Relaxed structures: P-3m1 La2O3(0001) on P21/m Zn3Mo2O9(001)

4 cells of La2O3(0001) on 1 of Zn3Mo2O9(001), with [1-100] along [010]; the film is strained by +4.3% and −1.6% in the plane and −1.6% along its normal. The learned potential PET-MAD placed the film on the substrate, for up to three pairs of terminations. DFT then relaxed up to 6 Å on each side of the interface, with the rest of the substrate held and the rest of the film rigid, and the same atoms of each slab alone.

The strained slab of P-3m1 La2O3(0001) alone (24 La and 36 O atoms), relaxed in r2SCAN+rVV10:
60
Lattice="7.0909 0 0 0 7.7214 0 0 0 30.24" pbc="T T F"
O 5.491 2.93 6.973
O 5.491 6.791 6.973
O 2.009 0.999 7.401
O 2.008 4.859 7.417
La 6.668 0.999 7.705
La 6.664 4.859 7.709
La 3.309 2.928 7.764
La 3.31 6.792 7.765
O 4.513 0.999 9.111
O 4.52 4.86 9.111
O 0.42 2.925 9.317
O 0.421 6.795 9.318
La 1.674 1 10.668
La 5.359 2.929 10.703
La 1.675 4.861 10.665
La 5.36 6.791 10.703
O 2.962 2.931 11.207
O 2.963 6.79 11.208
O 6.556 1 11.414
O 6.557 4.86 11.412
O 1.725 1.001 13.121
O 5.27 2.931 13.121
O 1.725 4.862 13.121
O 5.27 6.792 13.121
La 6.519 1 13.756
La 2.974 2.93 13.756
La 6.519 4.861 13.756
La 2.974 6.791 13.756
O 4.101 1 15.222
O 0.556 2.93 15.222
O 4.101 4.861 15.222
O 0.556 6.791 15.222
La 1.693 1 16.688
La 5.238 2.931 16.688
La 1.693 4.861 16.688
La 5.238 6.791 16.688
O 6.484 1 17.324
O 2.938 2.931 17.324
O 6.484 4.861 17.324
O 2.938 6.791 17.324
O 1.679 1.002 19.087
O 5.224 2.932 19.087
O 1.679 4.862 19.087
O 5.224 6.793 19.087
La 6.465 1 19.741
La 2.92 2.93 19.741
La 6.465 4.861 19.741
La 2.92 6.791 19.741
O 4.037 1.004 21.2
O 0.491 2.934 21.2
O 4.037 4.864 21.2
O 0.491 6.795 21.2
La 1.441 1.007 22.736
La 4.987 2.937 22.736
La 1.441 4.867 22.736
La 4.987 6.798 22.736
O 6.256 1.003 23.321
O 2.711 2.933 23.321
O 6.256 4.864 23.321
O 2.711 6.794 23.321

The interface (24 La, 12 Mo, 90 O and 18 Zn atoms), relaxed in r2SCAN+rVV10:
144
Lattice="7.0909 0 0 0 7.7214 0 0 0 53.76" pbc="T T F"
O 5.319 0.203 7.447
O 0.253 2.396 7.8
O 3.292 2.394 7.793
O 3.792 5.528 7.798
O 6.844 5.529 7.801
Zn 5.316 2.044 7.979
O 1.771 7.71 8.027
Zn 1.771 5.798 8.14
Mo 5.317 6.35 8.242
Mo 1.773 1.704 8.434
O 5.31 2.271 9.87
O 1.778 5.024 9.898
O 5.315 6.626 9.982
O 1.776 1.819 10.194
Mo 5.319 2.496 11.6
Mo 1.774 5.426 11.609
O 5.325 4.222 11.898
Zn 5.318 6.159 11.877
O 0.344 6.393 12.022
O 3.205 6.393 12.024
Zn 1.773 1.985 12.142
O 3.878 1.727 12.295
O 6.761 1.722 12.287
O 1.773 3.917 12.51
O 5.318 7.024 13.642
Zn 0 0.067 13.688
Zn 3.545 0.067 13.688
O 1.773 0.83 13.734
O 5.318 3.938 14.866
Zn 5.318 5.861 15.209
O 0.341 6.18 15.169
O 3.205 6.18 15.169
O 3.886 1.468 15.334
O 6.751 1.468 15.334
Zn 1.773 1.767 15.444
O 1.773 3.695 15.618
Mo 5.318 2.427 15.775
Mo 1.773 5.428 15.912
O 5.318 5.999 17.145
O 1.773 1.165 17.302
O 5.318 2.796 17.493
O 1.773 5.683 17.649
Mo 5.318 6.253 18.883
Mo 1.773 1.534 19.02
O 5.318 0.266 19.176
Zn 5.318 2.194 19.35
O 0.34 2.492 19.46
O 3.205 2.492 19.46
O 3.886 5.502 19.625
O 6.75 5.502 19.625
Zn 1.773 5.821 19.585
O 1.773 0.023 19.928
O 5.318 3.13 21.06
Zn 0 3.894 21.106
Zn 3.545 3.894 21.106
O 1.773 4.658 21.153
O 5.318 0.044 22.285
Zn 5.318 1.967 22.627
O 0.341 2.286 22.588
O 3.205 2.286 22.588
O 3.886 5.296 22.753
O 6.751 5.296 22.753
Zn 1.773 5.594 22.863
O 1.773 7.522 23.036
Mo 5.318 6.254 23.193
Mo 1.773 1.534 23.33
O 5.331 2.011 24.547
O 1.862 4.831 24.703
O 5.284 6.681 24.888
O 1.75 1.8 25.068
Mo 5.308 2.418 26.248
O 5.337 4.161 26.413
Mo 1.801 5.303 26.394
Zn 5.259 6.044 26.72
O 0.362 6.292 26.673
O 3.177 6.311 26.844
O 3.837 1.791 27.04
Zn 1.668 1.985 27.029
O 6.702 1.742 27.08
O 1.728 3.911 27.512
Zn 3.666 0.247 28.339
O 5.37 7.032 28.316
Zn 0.163 7.392 28.387
O 1.761 0.708 28.456
O 4.098 4.491 29.94
O 0.517 6.449 30.133
O 3.98 0.729 30.235
La 1.892 4.53 30.558
O 0.491 2.669 30.657
La 5.216 2.664 30.816
La 5.21 6.407 30.751
La 1.722 0.724 30.934
O 2.886 6.335 32.106
O 3.039 2.705 32.171
O 6.197 0.582 32.333
O 6.021 4.608 32.349
La 3.911 0.68 33.73
La 0.245 2.626 33.692
La 3.836 4.541 33.721
La 0.218 6.454 33.721
O 1.546 0.688 34.224
O 1.479 4.525 34.331
O 5.104 2.586 34.4
O 5.066 6.488 34.431
O 3.809 0.676 36.147
O 0.264 2.607 36.147
O 3.809 4.537 36.147
O 0.264 6.467 36.147
La 1.512 0.676 36.782
La 5.058 2.606 36.782
La 1.512 4.536 36.782
La 5.058 6.467 36.782
O 6.186 0.675 38.247
O 2.64 2.606 38.247
O 6.186 4.536 38.247
O 2.64 6.466 38.247
La 3.777 0.676 39.713
La 0.232 2.606 39.713
La 3.777 4.537 39.713
La 0.232 6.467 39.713
O 1.477 0.676 40.35
O 5.022 2.606 40.35
O 1.477 4.537 40.35
O 5.022 6.467 40.35
O 3.763 0.677 42.113
O 0.218 2.608 42.113
O 3.763 4.538 42.113
O 0.218 6.468 42.113
La 1.458 0.675 42.767
La 5.004 2.606 42.767
La 1.458 4.536 42.767
La 5.004 6.467 42.767
O 6.121 0.679 44.226
O 2.576 2.61 44.226
O 6.121 4.54 44.226
O 2.576 6.47 44.226
La 3.525 0.682 45.762
La 7.071 2.612 45.762
La 3.525 4.543 45.762
La 7.071 6.473 45.762
O 1.25 0.679 46.347
O 4.795 2.609 46.347
O 1.25 4.539 46.347
O 4.795 6.47 46.347

The interface (24 La, 12 Mo, 90 O and 18 Zn atoms), relaxed in r2SCAN+rVV10:
144
Lattice="7.0909 0 0 0 7.7214 0 0 0 53.76" pbc="T T F"
O 5.31 1.805 6.719
O 1.774 5.267 6.657
O 5.32 4.227 8.161
Mo 5.317 2.444 8.276
Mo 1.773 5.644 8.295
O 0.24 6.542 8.701
O 3.308 6.542 8.702
Zn 5.317 5.953 8.871
O 3.802 1.856 9.099
O 6.835 1.854 9.092
O 1.773 4.128 9.232
Zn 1.772 2.271 9.337
Zn 3.556 0.105 10.403
Zn 7.076 0.112 10.401
O 5.318 7.033 10.467
O 1.774 0.823 10.596
O 5.316 3.938 11.664
Zn 5.317 5.869 12.031
O 0.345 6.164 11.971
O 3.201 6.163 11.97
O 3.889 1.473 12.156
O 6.748 1.477 12.152
Zn 1.773 1.754 12.296
O 1.773 3.695 12.429
Mo 5.318 2.427 12.586
Mo 1.773 5.428 12.723
O 5.318 5.999 13.957
O 1.773 1.165 14.113
O 5.318 2.796 14.304
O 1.773 5.683 14.461
Mo 5.318 6.253 15.694
Mo 1.773 1.534 15.831
O 5.318 0.266 15.988
Zn 5.318 2.194 16.162
O 0.34 2.492 16.271
O 3.205 2.492 16.271
O 3.886 5.502 16.436
O 6.75 5.502 16.436
Zn 1.773 5.821 16.397
O 1.773 0.023 16.74
O 5.318 3.13 17.872
Zn 0 3.894 17.918
Zn 3.545 3.894 17.918
O 1.773 4.658 17.964
O 5.318 0.044 19.096
Zn 5.318 1.967 19.439
O 0.341 2.286 19.399
O 3.205 2.286 19.399
O 3.886 5.296 19.564
O 6.751 5.296 19.564
Zn 1.773 5.594 19.674
O 1.773 7.522 19.848
Mo 5.318 6.254 20.005
Mo 1.773 1.534 20.142
O 5.318 2.105 21.375
O 1.773 4.992 21.532
O 5.318 6.623 21.723
O 1.773 1.789 21.879
Mo 5.318 2.359 23.113
Mo 1.773 5.361 23.25
O 5.319 4.094 23.45
Zn 5.315 6.039 23.529
O 3.196 6.338 23.648
O 0.347 6.327 23.67
Zn 1.774 1.92 23.817
O 3.894 1.612 23.863
O 6.744 1.613 23.859
O 1.777 3.855 24.183
O 5.315 6.953 25.241
O 1.766 0.757 25.394
Zn 0.013 7.662 25.413
Zn 3.517 7.654 25.409
Zn 5.319 5.457 26.433
O 3.235 5.795 26.523
O 0.27 5.827 26.631
O 5.279 3.623 26.727
O 6.825 1.205 27.141
Zn 1.748 1.741 27.071
O 3.789 1.159 27.167
Mo 1.781 5.269 27.46
Mo 5.298 2.076 27.598
O 1.825 3.499 27.751
O 1.894 6.126 28.915
O 5.284 2.39 29.266
O 0.203 0.73 30.683
O 0.121 4.565 30.696
O 3.843 6.53 31.13
La 1.297 2.663 31.518
La 1.368 6.515 31.476
La 5.116 0.723 31.554
O 3.718 2.656 31.607
La 5.093 4.602 31.586
O 6.385 2.634 32.879
O 6.268 6.525 32.866
O 2.125 0.617 33.125
O 2.111 4.689 33.099
La 3.436 2.642 34.405
La 0.039 0.711 34.5
La 0.04 4.587 34.501
La 3.41 6.515 34.459
O 4.722 4.568 34.944
O 4.72 0.73 34.971
O 1.242 2.653 35.189
O 1.212 6.506 35.236
O 7.036 0.719 36.912
O 3.49 2.649 36.912
O 7.036 4.579 36.912
O 3.49 6.51 36.912
La 4.739 0.718 37.548
La 1.194 2.648 37.548
La 4.739 4.579 37.548
La 1.194 6.509 37.548
O 2.322 0.718 39.013
O 5.867 2.648 39.013
O 2.322 4.579 39.013
O 5.867 6.509 39.013
La 7.004 0.718 40.479
La 3.459 2.648 40.479
La 7.004 4.579 40.479
La 3.459 6.509 40.479
O 4.704 0.718 41.116
O 1.158 2.648 41.116
O 4.704 4.579 41.116
O 1.158 6.509 41.116
O 6.99 0.72 42.879
O 3.445 2.65 42.879
O 6.99 4.58 42.879
O 3.445 6.511 42.879
La 4.685 0.718 43.533
La 1.14 2.648 43.533
La 4.685 4.579 43.533
La 1.14 6.509 43.533
O 2.257 0.722 44.992
O 5.802 2.652 44.992
O 2.257 4.582 44.992
O 5.802 6.513 44.992
La 6.752 0.725 46.528
La 3.207 2.655 46.528
La 6.752 4.585 46.528
La 3.207 6.516 46.528
O 4.476 0.721 47.113
O 0.931 2.651 47.113
O 4.476 4.582 47.113
O 0.931 6.512 47.113
